Relaxed structures: Cu10Sb3 with In on 2 of 6 Sb sites

The cell and atoms relaxed within their starting symmetry. The learned potential PET-MAD chose the sites of any additives.

The crystal (Cu20In2Sb4), relaxed in r2SCAN:
{"group": "Pm", "cell": {"a": 9.91, "b": 4.273, "c": 9.91, "beta": 119.73}, "sites": [["Cu", "1a", 0.0497, 0, 0.1666], ["Cu", "1a", 0.1274, 0, 0.9575], ["Cu", "1a", 0.2, 0, 0.6957], ["Cu", "1a", 0.2938, 0, 0.5009], ["Cu", "1a", 0.4444, 0, 0.0327], ["Cu", "1a", 0.4887, 0, 0.7906], ["Cu", "1a", 0.5832, 0, 0.5633], ["Cu", "1a", 0.663, 0, 0.3329], ["Cu", "1a", 0.8417, 0, 0.8812], ["Cu", "1a", 0.9753, 0, 0.4116], ["Cu", "1b", 0.0194, 0.5, 0.5763], ["Cu", "1b", 0.1703, 0.5, 0.1212], ["Cu", "1b", 0.3287, 0.5, 0.6639], ["Cu", "1b", 0.4164, 0.5, 0.4442], ["Cu", "1b", 0.4972, 0.5, 0.2075], ["Cu", "1b", 0.5625, 0.5, 0.9805], ["Cu", "1b", 0.6974, 0.5, 0.4923], ["Cu", "1b", 0.7899, 0.5, 0.2941], ["Cu", "1b", 0.8863, 0.5, 0.0461], ["Cu", "1b", 0.9579, 0.5, 0.8344], ["In", "1a", 0.3604, 0, 0.2616], ["In", "1b", 0.1082, 0.5, 0.3589], ["Sb", "1a", 0.7486, 0, 0.1088], ["Sb", "1a", 0.8925, 0, 0.6344], ["Sb", "1b", 0.261, 0.5, 0.8965], ["Sb", "1b", 0.6362, 0.5, 0.7465]]}
